Relaxed structures from a DFT study of these cases:
- Sn on Zn's site near the interface of amorphous Al2O3 on amorphous InGaZn4O7
- Sn on Zn's site with added H near the interface of amorphous Al2O3 on amorphous InGaZn4O7

They can include metastable forms and reference structures, such as a clean host or a free molecule. Learned potentials proposed many of the starting structures, and made any amorphous part.

A periodic cell (Al52Ga11In11O155SnZn43, charge +1, net moment 1 μB), relaxed in r2SCAN:
273
Lattice="11 0 0 0 11 0 0 0 25.5228" pbc="T T T"
Al 3.623 1.363 0.047
Zn 3.568 4.404 0.05
Zn 0.552 1.34 0.191
O 5.525 3.918 0.178
O 8.55 7.752 0.175
Al 10.678 4.586 0.355
Zn 2.242 6.972 0.382
Zn 10.507 7.908 0.435
Zn 5.084 8.641 0.393
Ga 6.641 0.502 0.52
O 6.993 9.731 0.595
In 7.549 5.814 0.672
O 3.204 8.848 0.796
Zn 8.617 2.31 1.417
O 2.987 5.602 1.445
O 6.008 7.199 1.438
O 3.956 1.884 1.704
O 10.422 1.558 1.825
O 6.877 1.366 2.126
O 7.759 3.983 2.067
O 10.847 4.471 2.147
O 0.874 7.601 2.089
In 7.743 8.448 2.129
In 5.705 3.194 2.275
Zn 4.46 6.513 2.383
Zn 1.352 5.696 2.584
O 8.698 6.6 2.572
Zn 2.362 8.89 2.63
Zn 10.697 10.893 2.775
Ga 3.053 0.952 3.039
O 9.539 9.353 2.968
O 1.665 10.68 3.031
Zn 0.336 2.771 3.163
O 4.871 4.872 3.324
Zn 10.482 7.665 3.512
In 8.953 4.81 3.634
O 3.796 7.901 3.621
O 6.956 9.575 3.67
Zn 6.32 0.608 3.845
O 2.16 2.42 3.808
O 4.403 10.971 3.802
O 5.478 2.497 4.384
O 1.95 5.449 4.449
Zn 5.258 8.951 4.435
Ga 8.657 10.002 4.622
O 10.207 3.357 4.709
In 3.433 3.834 4.66
O 10.291 0.157 4.788
Zn 5.746 5.753 4.824
O 0.946 8.38 4.829
O 9.963 6.309 5.04
Zn 2.617 7.277 5.069
Zn 1.066 10.336 5.111
O 7.569 5.005 5.263
O 7.673 0.43 5.362
O 6.368 7.381 5.567
Zn 4.305 0.543 5.67
In 0.382 4.812 5.753
O 8.926 8.642 5.848
Zn 9.443 1.571 5.899
Ga 8.143 6.844 5.904
O 4.659 4.654 6.086
O 2.447 0.232 6.15
In 6.458 3.238 6.162
O 5.028 9.749 6.202
In 10.79 7.955 6.574
O 1.84 3.563 6.662
O 3.284 7.681 6.827
Zn 6.628 10.781 6.891
O 5.405 1.453 7.028
Zn 1.523 1.634 6.989
O 8.227 2.486 7.122
Zn 5.357 8.128 7.229
Zn 2.871 9.584 7.34
O 0.58 6.157 7.427
O 0.84 9.428 7.523
O 10.72 1.462 7.59
O 8.724 6.82 7.729
Zn 4.699 5.12 7.957
O 6.258 4.021 8.212
Zn 2.342 6.785 8.218
O 6.742 9.604 8.413
Zn 4.237 1.156 8.549
Zn 9.735 2.86 8.531
Ga 1.994 3.802 8.521
O 5.613 6.747 8.539
Zn 0.07 10.811 8.601
Zn 7.027 2.32 8.733
Zn 7.318 5.591 8.83
O 2.564 2.079 8.891
Zn 10.263 5.712 8.932
O 3.861 10.267 8.896
O 3.138 5.096 9.11
In 8.322 8.456 9.072
O 0.423 3.999 9.427
O 8.819 4.45 9.353
O 9.503 10.08 9.625
O 5.716 1.386 9.884
O 2.416 7.625 9.899
O 8.587 2.016 10.055
Zn 5.672 10.197 10.052
O 10.45 7.116 10.264
O 1.145 10.915 10.254
O 7.545 7.059 10.411
Zn 5.55 7.262 10.397
In 2.835 9.557 10.631
Ga 8.534 0.314 10.719
In 2.118 1.649 10.964
Ga 8.453 3.658 11.091
Zn 3.485 5.174 11.126
Ga 1.089 7.212 11.069
O 4.76 8.811 11.238
Ga 5.437 2.478 11.3
Zn 10.75 9.85 11.316
O 7.134 10.381 11.338
O 6.637 3.885 11.376
Zn 0.403 4.379 11.386
O 3.708 3.195 11.465
O 3.542 0.277 11.691
Zn 8.98 6.931 11.722
O 9.602 4.922 11.87
O 4.963 6.125 11.967
O 1.192 8.771 12.04
O 9.717 0.266 12.126
O 0.65 2.601 12.123
O 1.716 5.737 12.079
O 9.382 8.604 12.679
Zn 6.497 5.278 12.795
O 8.481 2.578 12.877
Ga 10.151 1.799 13.001
Zn 4.778 7.857 12.975
Zn 7.773 9.652 13.004
O 5.597 1.645 13.138
Al 4.086 0.493 13.313
O 7.994 6.239 13.629
Zn 0.01 8.592 13.694
Sn 4.254 3.381 13.85
Zn 9.655 5.279 13.816
O 3.039 1.732 13.926
O 3.054 7.536 13.895
Al 1.989 6.119 14.025
Ga 7.183 2.32 14.141
O 6.378 8.419 14.09
Zn 1.351 2.718 14.194
O 2.557 4.428 14.285
O 0.256 6.696 14.286
O 4.218 10.04 14.335
O 0.076 1.223 14.424
O 10.57 3.812 14.484
O 6.341 4.026 14.467
O 7.214 10.771 14.587
O 1.25 9.648 14.815
Al 7.619 7.395 14.944
Al 2.87 8.939 14.943
Al 5.808 9.833 15.25
Al 0.336 10.981 15.563
O 7.842 1.923 15.825
O 4.283 3.014 15.926
O 9.097 7.811 15.85
Al 8.131 0.203 16.026
O 4.384 5.519 16.026
O 9.69 10.404 15.98
Al 6.066 4.928 16.064
O 1.904 6.046 16.058
Al 0.249 6.742 16.108
Al 10.743 3.815 16.2
Al 2.915 4.362 16.216
O 6.757 6.536 16.184
O 1.447 3.229 16.32
O 5.306 0.181 16.558
O 3.223 8.441 16.584
O 10.197 5.466 16.721
O 6.466 9.001 16.695
O 7.472 4.266 17.015
Al 9.741 8.958 17.002
O 0.891 0.526 17.057
Al 4.76 1.78 17.086
O 0.37 8.24 17.087
O 9.826 2.913 17.329
Al 3.495 6.452 17.388
Al 1.571 1.977 17.602
Al 7.944 2.584 17.554
Al 8.664 5.402 17.665
O 7.723 0.097 17.769
Al 6.423 7.52 17.782
Al 1.973 8.677 17.846
O 3.252 1.542 17.983
O 3.082 4.678 17.973
Al 6.082 10.3 17.997
O 6.082 2.464 18.11
O 5.032 6.558 18.387
O 7.785 6.646 18.562
O 2.439 7.198 18.625
O 9.46 9.456 18.684
O 2.251 10.055 18.863
O 1.063 2.932 18.989
O 5.919 8.85 19.052
O 8.717 1.955 19.159
Al 10.166 3.09 19.186
O 9.18 4.619 19.206
O 5.121 0.205 19.343
Al 8.928 0.18 19.271
Al 3.351 0.367 19.301
Al 2.497 4.18 19.547
Al 5.717 3.118 19.704
O 6.435 4.715 20.046
Al 5.17 5.953 20.049
O 3.933 3.095 20.136
O 1.113 5.315 20.075
O 0.722 8.43 20.143
Al 9.992 8.535 20.084
Al 8.134 5.669 20.208
O 10.672 0.288 20.265
Al 2.01 6.975 20.335
Al 1.183 10.162 20.437
O 9.301 7.036 20.491
O 3.559 5.584 20.631
Al 5.022 8.659 20.573
O 7.757 10.795 20.578
O 2.444 0.439 20.817
Al 6.124 0.366 20.911
O 10.506 3.048 21.006
O 3.296 8.349 20.983
O 5.939 2.103 21.139
O 5.852 7.17 21.165
Al 0.54 4.403 21.446
Al 10.748 1.439 21.704
O 9.542 9.216 21.675
O 5.284 9.996 21.665
Al 4.302 2.633 21.865
O 2.155 3.798 22.045
O 8.345 5.583 22.06
O 1.82 6.658 22.147
Al 9.026 7.324 22.22
Al 8.403 10.487 22.253
O 0.945 10.092 22.374
O 9.234 1.129 22.546
Al 3.275 5.348 22.512
Al 2.354 0.333 22.606
O 3.981 1.153 22.777
O 4.71 4.098 22.822
Al 2.962 8.082 22.758
O 6.824 0.343 22.982
O 1.077 1.629 22.962
O 10.764 4.857 22.983
O 7.616 7.982 22.997
O 4.207 6.842 23.149
Al 5.968 7.235 23.079
O 10.428 7.518 23.308
O 7.545 3.394 23.403
Al 8.943 4.6 23.359
Al 10.612 9.335 23.396
Al 5.061 10.567 23.4
O 3.251 9.858 23.501
Al 7.893 1.676 23.557
Al 0.812 6.373 23.675
Al 1.652 3.28 23.781
O 8.953 9.961 23.925
Al 6.036 4.239 24.006
O 2.279 5.106 24.099
O 5.742 8.879 24.106
O 6.532 5.904 24.209
O 1.935 7.877 24.242
Al 7.689 8.896 24.572
O 3.037 2.751 24.753
Al 2.119 9.58 25.03
O 5.048 0.42 25.093
O 0.4 3.174 25.111
O 9.064 4.734 25.143
O 0.295 9.558 25.109
O 8.005 1.482 25.28
O 0.337 6.154 25.442
O 2.18 0.334 25.516

A periodic cell (Al52Ga11In11O155SnZn43, charge +1, net moment 1 μB), relaxed in r2SCAN:
273
Lattice="11 0 0 0 11 0 0 0 25.5228" pbc="T T T"
Al 3.615 1.361 0.051
Zn 3.558 4.399 0.058
Zn 0.544 1.333 0.218
O 5.514 3.91 0.176
O 8.547 7.751 0.179
Al 10.673 4.577 0.359
Zn 2.223 6.981 0.413
Zn 10.5 7.9 0.444
Zn 5.078 8.639 0.404
Ga 6.631 0.5 0.525
O 6.989 9.729 0.603
In 7.546 5.807 0.682
O 3.199 8.853 0.807
Zn 8.612 2.305 1.428
O 6.005 7.196 1.44
O 2.982 5.595 1.451
O 3.938 1.881 1.709
O 10.41 1.542 1.835
O 6.864 1.367 2.13
O 7.741 3.976 2.068
O 10.843 4.46 2.149
O 0.876 7.587 2.074
In 7.74 8.441 2.142
In 5.686 3.185 2.283
Zn 4.461 6.5 2.387
Zn 1.353 5.675 2.602
O 8.703 6.589 2.57
Zn 2.352 8.879 2.656
Zn 10.699 10.886 2.812
O 9.534 9.34 2.995
O 1.663 10.67 3.037
Ga 3.045 0.94 3.053
Zn 0.335 2.761 3.169
O 4.875 4.86 3.335
Zn 10.483 7.645 3.495
In 8.951 4.795 3.632
O 3.796 7.884 3.628
O 6.956 9.556 3.694
Zn 6.337 0.576 3.831
O 2.151 2.405 3.835
O 4.416 10.951 3.781
O 5.421 2.466 4.429
Zn 5.223 8.981 4.434
O 1.943 5.433 4.467
O 10.199 3.34 4.718
In 3.437 3.829 4.679
Ga 8.663 9.985 4.653
O 10.296 0.141 4.816
Zn 5.74 5.776 4.825
O 0.968 8.361 4.79
O 9.955 6.319 5.051
Zn 2.628 7.25 5.083
Zn 1.075 10.313 5.167
O 7.56 5.003 5.254
O 7.668 0.426 5.363
Zn 4.351 0.64 5.631
O 6.375 7.393 5.584
In 0.374 4.801 5.781
Zn 9.427 1.593 5.866
Ga 8.15 6.833 5.904
O 8.921 8.653 5.923
O 2.496 0.293 6.122
O 4.669 4.677 6.102
In 6.454 3.266 6.169
O 4.979 9.773 6.214
In 10.823 7.947 6.54
O 1.878 3.574 6.705
Zn 1.47 1.676 6.835
O 3.298 7.67 6.841
Zn 6.607 10.787 6.884
O 5.427 1.47 7.083
O 8.22 2.493 7.117
Zn 5.354 8.116 7.214
Zn 2.96 9.622 7.277
O 0.886 9.484 7.391
O 0.603 6.176 7.451
O 10.732 1.487 7.576
O 8.7 6.767 7.733
Zn 4.7 5.131 7.973
O 6.256 4.023 8.243
Zn 2.37 6.775 8.24
O 6.712 9.63 8.421
Zn 9.715 2.885 8.488
Zn 0.042 10.789 8.504
Zn 4.207 1.162 8.556
Ga 2.005 3.788 8.564
O 5.613 6.764 8.568
Zn 6.995 2.29 8.709
Zn 7.319 5.588 8.83
Zn 10.286 5.724 8.929
O 3.874 10.272 8.909
In 8.291 8.445 8.976
O 2.62 2.126 9.063
O 3.167 5.067 9.174
O 8.842 4.47 9.355
O 0.432 3.993 9.462
O 9.48 10.056 9.568
O 5.679 1.414 9.922
O 8.583 2.023 10.034
O 2.492 7.564 9.952
Zn 5.69 10.232 10.061
O 1.109 10.791 10.162
O 10.508 7.109 10.292
O 7.565 7.098 10.417
Zn 5.573 7.312 10.413
In 2.851 9.532 10.609
Ga 8.565 0.313 10.678
In 1.922 1.528 10.934
Ga 8.494 3.661 11.06
Ga 1.138 7.187 11.107
Zn 3.521 5.25 11.152
Zn 10.71 9.732 11.231
Ga 5.496 2.514 11.321
O 4.784 8.866 11.276
O 6.698 3.903 11.391
Zn 0.423 4.386 11.396
O 7.135 10.477 11.37
O 3.426 0.304 11.713
Zn 9.017 6.944 11.69
O 3.94 3.385 11.861
O 9.616 4.915 11.884
O 9.81 0.269 12.031
O 5.008 6.174 12.008
O 1.215 8.769 12.04
O 1.742 5.718 12.13
O 0.656 2.601 12.163
Zn 6.572 5.33 12.742
O 9.395 8.622 12.667
O 8.472 2.543 12.912
Ga 10.136 1.76 12.998
Zn 4.79 7.889 13.001
Zn 7.769 9.651 12.979
O 5.538 1.641 13.188
Al 4.016 0.453 13.32
O 8.014 6.231 13.668
Zn 0.04 8.622 13.675
Zn 9.695 5.308 13.814
Sn 4.256 3.254 13.919
O 3.067 7.532 13.915
O 3.01 1.67 14.038
Al 2.009 6.106 14.049
Ga 7.168 2.206 14.142
O 6.428 8.466 14.089
Zn 1.338 2.72 14.208
O 2.688 4.426 14.284
O 0.265 6.729 14.27
O 4.228 10.019 14.344
O 6.159 4.012 14.362
O 0.035 1.235 14.452
O 10.652 3.872 14.494
O 7.221 10.848 14.574
O 1.269 9.67 14.821
Al 7.631 7.409 14.956
Al 2.873 8.926 14.967
Al 5.83 9.866 15.251
Al 0.335 10.985 15.575
O 7.828 1.944 15.846
O 9.109 7.799 15.868
Al 8.141 0.223 16.047
O 4.322 3.028 15.974
Al 6.033 4.942 16.027
O 4.366 5.544 16.046
O 1.868 6.014 16.026
O 9.684 10.398 15.98
Al 0.226 6.762 16.089
Al 10.774 3.847 16.214
Al 2.921 4.38 16.233
O 6.718 6.556 16.161
O 1.474 3.227 16.318
O 5.319 0.194 16.563
O 3.217 8.418 16.605
O 10.196 5.485 16.728
O 6.488 9.021 16.689
O 7.463 4.288 16.948
Al 9.741 8.961 17.014
O 0.877 0.534 17.071
Al 4.78 1.779 17.132
O 0.374 8.251 17.081
O 9.829 2.941 17.316
Al 3.504 6.464 17.415
Al 1.579 1.978 17.608
Al 7.951 2.623 17.558
Al 8.652 5.412 17.646
O 7.73 0.096 17.779
Al 6.414 7.53 17.778
Al 1.962 8.673 17.866
O 3.256 1.538 17.992
O 3.076 4.691 17.986
Al 6.093 10.309 18.008
O 6.104 2.486 18.132
O 5.032 6.569 18.403
O 7.779 6.655 18.543
O 2.424 7.19 18.634
O 9.461 9.46 18.69
O 2.255 10.058 18.868
O 1.063 2.942 18.982
O 5.907 8.856 19.046
O 8.732 1.96 19.145
Al 10.171 3.1 19.182
O 9.15 4.613 19.185
O 5.129 0.222 19.343
Al 8.934 0.188 19.279
Al 3.354 0.365 19.316
Al 2.498 4.189 19.564
Al 5.721 3.127 19.726
O 3.934 3.096 20.138
O 6.435 4.726 20.05
O 1.103 5.316 20.082
Al 5.167 5.959 20.063
O 0.719 8.434 20.138
Al 9.988 8.537 20.09
Al 8.129 5.672 20.205
O 10.671 0.292 20.268
Al 2.003 6.975 20.347
Al 1.18 10.164 20.448
O 9.29 7.039 20.484
O 3.554 5.583 20.634
Al 5.018 8.661 20.577
O 7.758 10.803 20.58
O 2.442 0.438 20.825
Al 6.128 0.375 20.932
O 10.502 3.054 20.999
O 3.292 8.345 20.985
O 5.937 2.111 21.154
O 5.853 7.177 21.168
Al 0.537 4.402 21.454
Al 10.742 1.446 21.706
O 9.537 9.216 21.675
O 5.277 9.999 21.662
Al 4.289 2.635 21.874
O 2.157 3.793 22.039
O 8.348 5.58 22.055
O 1.817 6.657 22.153
Al 9.022 7.322 22.221
Al 8.403 10.488 22.258
O 0.941 10.089 22.376
O 9.228 1.133 22.547
Al 3.273 5.346 22.522
Al 2.348 0.332 22.618
O 3.977 1.149 22.777
O 4.707 4.101 22.82
Al 2.961 8.079 22.768
O 6.819 0.343 22.975
O 1.071 1.633 22.953
O 10.76 4.85 22.988
O 7.615 7.98 23.001
O 4.207 6.84 23.148
Al 5.967 7.235 23.09
O 10.429 7.514 23.302
O 7.538 3.394 23.402
Al 8.936 4.6 23.364
Al 10.61 9.33 23.405
Al 5.054 10.562 23.406
O 3.248 9.851 23.501
Al 7.887 1.677 23.562
Al 0.812 6.369 23.686
Al 1.646 3.276 23.786
O 8.949 9.961 23.927
Al 6.03 4.237 24.012
O 2.272 5.098 24.097
O 5.739 8.878 24.11
O 6.533 5.899 24.208
O 1.937 7.868 24.251
Al 7.687 8.894 24.581
O 3.038 2.747 24.747
Al 2.116 9.574 25.04
O 5.041 0.418 25.093
O 0.398 3.165 25.116
O 9.06 4.728 25.145
O 0.292 9.547 25.11
O 7.994 1.48 25.284
O 0.329 6.145 25.441
O 2.171 0.335 25.495

A periodic cell (Al52Ga11In11O155SnZn43, charge +2), relaxed in r2SCAN:
273
Lattice="11 0 0 0 11 0 0 0 25.5228" pbc="T T T"
Al 3.622 1.357 0.032
Zn 3.554 4.385 0.032
Zn 0.568 1.347 0.168
O 5.505 3.889 0.167
O 8.564 7.759 0.186
Al 10.688 4.584 0.342
Zn 2.274 6.941 0.327
Zn 10.525 7.897 0.425
Zn 5.097 8.647 0.384
Ga 6.643 0.506 0.514
O 7.004 9.735 0.59
In 7.567 5.832 0.668
O 3.208 8.828 0.774
Zn 8.616 2.33 1.393
O 2.99 5.597 1.435
O 6.018 7.212 1.447
O 3.934 1.888 1.698
O 10.43 1.581 1.812
O 6.866 1.377 2.121
O 7.769 4.002 2.06
O 10.855 4.471 2.141
O 0.867 7.602 2.116
In 7.749 8.465 2.133
In 5.712 3.213 2.25
Zn 4.453 6.536 2.368
Zn 1.357 5.703 2.574
O 8.711 6.621 2.598
Zn 2.363 8.887 2.587
Zn 10.654 10.911 2.735
Ga 3.05 0.963 3.036
O 9.537 9.366 3.003
O 1.655 10.686 2.997
Zn 0.34 2.783 3.167
O 4.871 4.892 3.3
Zn 10.47 7.662 3.519
In 8.966 4.817 3.636
O 3.791 7.921 3.626
O 6.959 9.604 3.674
Zn 6.29 0.65 3.853
O 2.152 2.4 3.87
O 4.377 10.992 3.853
O 5.476 2.546 4.365
Zn 5.272 8.967 4.425
O 1.955 5.444 4.456
In 3.469 3.839 4.634
Ga 8.644 10.028 4.641
O 10.235 3.383 4.734
O 10.282 0.202 4.785
Zn 5.764 5.752 4.787
O 0.935 8.412 4.875
Zn 1.065 10.362 4.971
O 9.954 6.342 5.067
Zn 2.6 7.284 5.056
O 7.572 5.008 5.255
O 7.666 0.484 5.35
O 6.365 7.374 5.56
Zn 4.223 0.461 5.736
In 0.403 4.837 5.785
Zn 9.402 1.599 5.901
Ga 8.149 6.847 5.894
O 8.902 8.69 5.914
O 4.638 4.71 6.088
O 2.347 0.168 6.194
In 6.419 3.266 6.171
O 5.109 9.741 6.222
In 10.792 8.011 6.602
O 1.822 3.528 6.746
Zn 1.377 1.655 6.789
O 3.207 7.711 6.841
Zn 6.615 10.878 6.885
O 5.286 1.494 7.013
O 8.215 2.532 7.125
Zn 5.227 8.06 7.143
O 0.586 6.2 7.421
Zn 2.696 9.565 7.415
O 10.692 1.441 7.643
O 8.691 6.818 7.735
O 0.749 9.354 7.819
Zn 4.678 5.188 7.972
O 6.25 4.113 8.199
Zn 2.319 6.783 8.277
O 6.912 9.911 8.52
Zn 4.156 1.255 8.582
Zn 9.767 2.871 8.589
Ga 1.992 3.729 8.617
O 5.557 6.866 8.6
Zn 7.096 2.449 8.746
Zn 0.052 10.882 8.768
Zn 7.293 5.657 8.876
Zn 10.254 5.723 8.906
O 3.814 10.28 8.858
In 8.354 8.513 8.959
O 3.123 5.091 9.137
O 2.622 2.152 9.268
O 0.376 4.051 9.397
O 8.793 4.463 9.369
O 5.772 1.487 9.81
O 9.402 10.119 9.79
Zn 5.583 10.31 9.836
O 2.57 7.624 9.972
O 8.577 2.015 10.135
O 10.523 7.132 10.216
O 7.556 7.198 10.382
O 1.107 10.982 10.445
Zn 5.573 7.433 10.467
In 2.788 9.628 10.637
Ga 8.316 0.319 10.786
Ga 8.489 3.706 11.125
Zn 3.512 5.272 11.136
Ga 1.144 7.217 11.06
In 2.172 1.63 11.338
Ga 5.513 2.543 11.254
O 6.674 3.974 11.324
O 3.852 0.363 11.443
Zn 0.384 4.407 11.367
Zn 10.678 9.864 11.397
O 4.796 9.017 11.455
Zn 9.028 6.948 11.628
O 6.796 10.611 11.639
O 3.935 3.389 11.741
O 9.604 5.02 11.872
O 5.015 6.214 11.95
O 0.381 2.584 11.979
O 1.194 8.782 12.009
O 1.734 5.727 12.076
O 9.441 0.155 12.265
Al 5.096 10.683 12.475
O 9.423 8.53 12.694
Zn 6.507 5.286 12.781
O 8.455 2.69 12.908
Ga 10.033 1.744 12.955
O 5.642 1.643 13.059
Zn 4.836 7.765 13.136
Zn 7.973 9.697 13.138
O 2.599 1.716 13.472
O 7.951 6.16 13.727
Zn 0.079 8.555 13.701
Sn 4.111 2.939 13.8
Zn 9.693 5.387 13.82
O 3.054 7.591 13.89
Ga 7.141 2.341 14.131
Al 2.087 6.105 14.061
O 6.454 8.42 14.087
O 4.412 10.041 14.068
Zn 1.184 2.797 14.165
O 2.78 4.432 14.24
O 0.347 6.711 14.324
O 6.06 3.948 14.363
O 10.845 1.331 14.485
O 10.669 3.99 14.521
O 1.248 9.797 14.636
O 7.204 10.779 14.593
Al 2.905 9.157 14.754
Al 7.619 7.383 14.986
Al 5.792 9.827 15.27
Al 0.304 0.027 15.498
O 7.81 1.927 15.802
O 4.11 2.74 15.812
O 9.088 7.767 15.889
O 9.684 10.374 15.939
Al 8.139 0.206 16.022
Al 6.109 4.909 15.987
O 4.427 5.337 16.147
O 2.015 5.997 16.057
Al 0.376 6.721 16.142
Al 10.775 3.85 16.233
Al 2.953 4.249 16.163
O 6.665 6.547 16.165
O 1.45 3.198 16.294
O 3.264 8.843 16.412
O 5.313 0.133 16.555
O 6.496 8.979 16.692
O 10.294 5.497 16.805
O 7.549 4.29 16.894
O 0.902 0.504 17.001
O 0.451 8.279 17.001
Al 9.789 8.942 16.976
Al 4.745 1.702 17.087
O 9.829 2.917 17.305
Al 7.96 2.608 17.514
Al 3.53 6.199 17.515
Al 1.575 1.942 17.589
Al 8.71 5.415 17.656
Al 2.091 8.754 17.698
O 7.734 0.081 17.757
Al 6.407 7.492 17.777
O 3.25 1.515 18.007
O 6.065 2.514 18.035
O 3.053 4.523 17.991
Al 6.103 10.264 17.988
O 5.047 6.502 18.432
O 7.779 6.621 18.543
O 2.492 7.237 18.515
O 9.496 9.438 18.659
O 2.257 10.038 18.864
O 1.044 2.879 18.985
O 5.908 8.82 19.039
O 8.711 1.942 19.125
Al 8.943 0.164 19.247
Al 10.161 3.067 19.175
O 9.167 4.593 19.189
O 5.15 0.206 19.318
Al 3.367 0.335 19.309
Al 2.482 4.097 19.601
Al 5.726 3.091 19.674
O 1.117 5.317 20.019
O 6.451 4.677 20.051
Al 5.196 5.916 20.092
O 0.73 8.4 20.145
Al 10.003 8.511 20.067
O 3.952 3.05 20.157
Al 8.133 5.646 20.199
O 10.679 0.282 20.252
Al 2.015 6.987 20.267
Al 1.189 10.139 20.419
O 9.305 7.012 20.476
O 3.562 5.557 20.605
Al 5.034 8.629 20.567
O 7.778 10.772 20.559
O 2.456 0.413 20.816
Al 6.148 0.34 20.892
O 3.307 8.321 20.948
O 10.495 3.061 20.996
O 5.987 2.08 21.113
O 5.873 7.151 21.176
Al 0.507 4.446 21.413
O 5.295 9.977 21.645
Al 10.755 1.445 21.683
O 9.545 9.194 21.658
Al 4.376 2.597 21.865
O 2.119 3.82 21.993
O 8.336 5.574 22.052
O 1.818 6.644 22.109
Al 9.026 7.316 22.206
Al 8.423 10.481 22.236
O 0.953 10.075 22.368
O 9.243 1.126 22.531
Al 3.264 5.337 22.481
Al 2.363 0.32 22.594
Al 2.959 8.066 22.724
O 4.005 1.132 22.769
O 4.714 4.082 22.81
O 1.089 1.624 22.936
O 6.836 0.328 22.969
O 10.753 4.868 22.969
O 7.625 7.962 23.009
O 4.207 6.83 23.129
Al 5.972 7.226 23.087
O 10.426 7.508 23.302
O 7.544 3.387 23.406
Al 8.939 4.598 23.353
Al 10.621 9.322 23.385
Al 5.071 10.554 23.386
Al 7.901 1.666 23.545
O 3.261 9.842 23.482
Al 0.81 6.369 23.649
Al 1.647 3.273 23.739
O 8.967 9.956 23.911
Al 6.034 4.23 24.007
O 2.279 5.094 24.073
O 5.75 8.873 24.1
O 6.524 5.895 24.225
O 1.937 7.865 24.212
Al 7.704 8.896 24.566
O 3.025 2.736 24.727
Al 2.125 9.567 25.004
O 5.05 0.412 25.091
O 0.399 3.174 25.084
O 9.071 4.739 25.139
O 0.303 9.54 25.104
O 8.013 1.476 25.273
O 0.358 6.15 25.435
O 2.183 0.321 25.499
